Relaxed structures: F-43m GaSb(100) on I4/mmm OsAl2(001)

2 cells of GaSb(100) on 4 of OsAl2(001), with [001] along [010]; the film is strained by +3.1% and +3.1% in the plane and −2.8% along its normal. The learned potential PET-MAD placed the film on the substrate, for up to three pairs of terminations. DFT then relaxed up to 6 Å on each side of the interface, with the rest of the substrate held and the rest of the film rigid, and the same atoms of each slab alone.

The interface (48 Al, 16 Ga, 24 Os and 16 Sb atoms), relaxed in r2SCAN+rVV10:
104
Lattice="6.2982 0 0 0 6.2982 0 0 0 60.48" pbc="T T F"
Al 0.006 0.002 6.735
Al 3.155 0.002 6.735
Al 0.006 3.151 6.735
Al 3.155 3.151 6.735
Os 1.58 1.575 8.05
Os 4.729 1.575 8.05
Os 1.58 4.724 8.05
Os 4.729 4.724 8.05
Al 0.004 0.001 9.37
Al 3.153 0.001 9.37
Al 0.004 3.15 9.37
Al 3.153 3.15 9.37
Al 1.576 1.575 10.85
Al 4.726 1.575 10.85
Al 1.576 4.724 10.85
Al 4.726 4.724 10.85
Os 0 0 12.155
Os 3.149 0 12.155
Os 0 3.149 12.155
Os 3.149 3.149 12.155
Al 1.575 1.575 13.492
Al 4.724 1.575 13.492
Al 1.575 4.724 13.492
Al 4.724 4.724 13.492
Al 0 0 14.96
Al 3.149 0 14.96
Al 0 3.149 14.96
Al 3.149 3.149 14.96
Os 1.575 1.575 16.297
Os 4.724 1.575 16.297
Os 1.575 4.724 16.297
Os 4.724 4.724 16.297
Al 0 0 17.634
Al 3.149 0 17.634
Al 0 3.149 17.634
Al 3.149 3.149 17.634
Al 1.575 1.575 19.103
Al 4.724 1.575 19.103
Al 1.575 4.724 19.103
Al 4.724 4.724 19.103
Os 0 0 20.44
Os 3.149 0 20.44
Os 0 3.149 20.44
Os 3.149 3.149 20.44
Al 1.575 1.575 21.777
Al 4.724 1.575 21.777
Al 1.575 4.724 21.777
Al 4.724 4.724 21.777
Al 0 0 23.245
Al 3.149 0 23.245
Al 0 3.149 23.245
Al 3.149 3.149 23.245
Os 1.575 1.575 24.582
Os 4.724 1.575 24.582
Os 1.575 4.724 24.582
Os 4.724 4.724 24.582
Al 3.152 3.152 25.924
Al 6.296 3.152 25.93
Al 3.152 6.296 25.93
Al 6.297 6.297 25.937
Al 1.589 1.589 27.391
Al 4.713 1.588 27.404
Al 1.589 4.713 27.404
Al 4.713 4.713 27.415
Os 0.006 0.006 28.633
Os 3.149 0.001 28.674
Os 0.002 3.148 28.674
Os 3.148 3.148 28.712
Al 1.589 1.588 30.049
Al 4.79 1.505 30.099
Al 1.506 4.79 30.099
Al 4.761 4.76 30.116
Ga 3.344 3.347 31.695
Sb 4.783 1.387 32.796
Sb 1.383 4.787 32.796
Ga 6.245 3.075 34.264
Ga 3.079 6.241 34.265
Sb 4.676 4.672 35.743
Sb 1.545 1.541 35.762
Ga 3.111 3.108 37.231
Ga 6.26 6.258 37.231
Sb 4.685 1.534 38.716
Sb 1.536 4.683 38.716
Ga 6.26 3.108 40.2
Ga 3.111 6.258 40.2
Sb 1.536 1.534 41.685
Sb 4.685 4.683 41.685
Ga 3.111 3.108 43.169
Ga 6.26 6.258 43.169
Sb 4.685 1.534 44.654
Sb 1.536 4.683 44.654
Ga 6.26 3.108 46.138
Ga 3.111 6.258 46.138
Sb 1.536 1.534 47.623
Sb 4.685 4.683 47.623
Ga 3.111 3.108 49.107
Ga 6.26 6.258 49.107
Sb 4.691 1.535 50.581
Sb 1.536 4.689 50.581
Ga 6.261 3.112 52.111
Ga 3.112 6.259 52.113
Sb 1.742 1.743 53.682
Sb 4.493 4.492 53.682
Ga 6.269 6.266 53.753

The strained slab of F-43m GaSb(100) alone (16 Ga and 16 Sb atoms), relaxed in r2SCAN+rVV10:
32
Lattice="6.2982 0 0 0 6.2982 0 0 0 34.56" pbc="T T F"
Ga 3.13 3.121 6.665
Sb 4.905 1.347 6.752
Sb 1.356 4.897 6.752
Ga 6.28 3.123 8.35
Ga 3.131 6.272 8.351
Sb 1.556 1.548 9.862
Sb 4.706 4.698 9.863
Ga 3.132 3.122 11.339
Ga 6.282 6.271 11.339
Sb 4.707 1.547 12.824
Sb 1.558 4.697 12.824
Ga 6.282 3.122 14.308
Ga 3.132 6.271 14.308
Sb 1.558 1.547 15.793
Sb 4.707 4.697 15.793
Ga 3.132 3.122 17.277
Ga 6.282 6.271 17.277
Sb 4.707 1.547 18.762
Sb 1.558 4.697 18.762
Ga 6.282 3.122 20.246
Ga 3.132 6.271 20.246
Sb 1.558 1.547 21.731
Sb 4.707 4.697 21.731
Ga 3.132 3.122 23.215
Ga 6.282 6.271 23.215
Sb 4.713 1.548 24.689
Sb 1.558 4.703 24.688
Ga 6.283 3.126 26.218
Ga 3.134 6.273 26.22
Sb 1.764 1.757 27.79
Sb 4.515 4.506 27.79
Ga 6.291 6.28 27.86

The interface (48 Al, 16 Ga, 24 Os and 16 Sb atoms), relaxed in r2SCAN+rVV10:
104
Lattice="6.2982 0 0 0 6.2982 0 0 0 64" pbc="T T F"
Al 0.006 0.002 7.696
Al 3.155 0.002 7.696
Al 0.006 3.151 7.696
Al 3.155 3.151 7.696
Os 1.58 1.575 9.011
Os 4.729 1.575 9.011
Os 1.58 4.724 9.011
Os 4.729 4.724 9.011
Al 0.004 0.001 10.332
Al 3.153 0.001 10.332
Al 0.004 3.15 10.332
Al 3.153 3.15 10.332
Al 1.576 1.575 11.811
Al 4.726 1.575 11.811
Al 1.576 4.724 11.811
Al 4.726 4.724 11.811
Os 0 0 13.116
Os 3.149 0 13.116
Os 0 3.149 13.116
Os 3.149 3.149 13.116
Al 1.575 1.575 14.454
Al 4.724 1.575 14.454
Al 1.575 4.724 14.454
Al 4.724 4.724 14.454
Al 0 0 15.922
Al 3.149 0 15.922
Al 0 3.149 15.922
Al 3.149 3.149 15.922
Os 1.575 1.575 17.259
Os 4.724 1.575 17.259
Os 1.575 4.724 17.259
Os 4.724 4.724 17.259
Al 0 0 18.596
Al 3.149 0 18.596
Al 0 3.149 18.596
Al 3.149 3.149 18.596
Al 1.575 1.575 20.064
Al 4.724 1.575 20.064
Al 1.575 4.724 20.064
Al 4.724 4.724 20.064
Os 0 0 21.401
Os 3.149 0 21.401
Os 0 3.149 21.401
Os 3.149 3.149 21.401
Al 1.575 1.575 22.738
Al 4.724 1.575 22.738
Al 1.575 4.724 22.738
Al 4.724 4.724 22.738
Al 0 0 24.207
Al 3.149 0 24.207
Al 0 3.149 24.207
Al 3.149 3.149 24.207
Os 1.575 1.575 25.544
Os 4.724 1.575 25.544
Os 1.575 4.724 25.544
Os 4.724 4.724 25.544
Al 0 0 26.894
Al 3.149 0 26.88
Al 0 3.149 26.899
Al 3.149 3.149 26.894
Al 1.59 1.559 28.361
Al 4.706 1.557 28.369
Al 1.592 4.741 28.369
Al 4.708 4.739 28.36
Os 0 0 29.64
Os 0 3.149 29.562
Os 3.149 3.149 29.64
Os 3.149 0 29.686
Al 1.551 1.597 31.045
Al 4.746 4.701 31.044
Al 4.812 1.663 31.075
Al 1.487 4.636 31.075
Sb 3.15 0.003 32.717
Ga 5.153 1.996 33.618
Ga 1.158 4.3 33.618
Sb 3.154 3.146 35.065
Sb 0.003 6.295 35.065
Ga 1.607 1.542 36.563
Ga 4.698 4.75 36.564
Sb 0.004 3.146 38.05
Sb 3.153 6.295 38.05
Ga 4.728 1.572 39.535
Ga 1.579 4.721 39.535
Sb 3.153 3.146 41.019
Sb 0.004 6.295 41.019
Ga 1.579 1.572 42.504
Ga 4.728 4.721 42.504
Sb 0.004 3.146 43.988
Sb 3.153 6.295 43.988
Ga 4.728 1.572 45.473
Ga 1.579 4.721 45.473
Sb 3.153 3.146 46.957
Sb 0.004 6.295 46.957
Ga 1.579 1.572 48.442
Ga 4.728 4.721 48.442
Sb 0.004 3.146 49.926
Sb 3.153 6.295 49.926
Ga 4.711 1.557 51.415
Ga 1.591 4.738 51.416
Sb 0.008 0.007 52.922
Sb 3.16 3.154 52.922
Ga 1.166 1.999 54.276
Ga 5.159 4.302 54.276
Sb 6.286 3.129 56.239

The strained slab of F-43m GaSb(100) alone (16 Ga and 16 Sb atoms), relaxed in r2SCAN+rVV10:
32
Lattice="6.2982 0 0 0 6.2982 0 0 0 38.4" pbc="T T F"
Sb 2.598 0.547 7.184
Ga 4.394 1.104 8.882
Ga 2.04 5.046 8.879
Sb 3.251 3.13 10.263
Sb 0.014 6.19 10.262
Ga 1.566 1.577 11.729
Ga 4.734 4.708 11.812
Sb 0.006 3.14 13.259
Sb 3.155 6.289 13.259
Ga 4.729 1.565 14.744
Ga 1.58 4.714 14.744
Sb 3.155 3.14 16.229
Sb 0.006 6.289 16.229
Ga 1.58 1.565 17.713
Ga 4.729 4.714 17.713
Sb 0.006 3.14 19.198
Sb 3.155 6.289 19.198
Ga 4.729 1.565 20.682
Ga 1.58 4.714 20.682
Sb 3.155 3.14 22.166
Sb 0.006 6.289 22.166
Ga 1.58 1.565 23.651
Ga 4.729 4.714 23.651
Sb 0.006 3.14 25.136
Sb 3.155 6.289 25.136
Ga 4.713 1.551 26.624
Ga 1.593 4.731 26.625
Sb 0.009 0 28.131
Sb 3.162 3.147 28.131
Ga 1.168 1.992 29.485
Ga 5.161 4.296 29.485
Sb 6.288 3.123 31.448
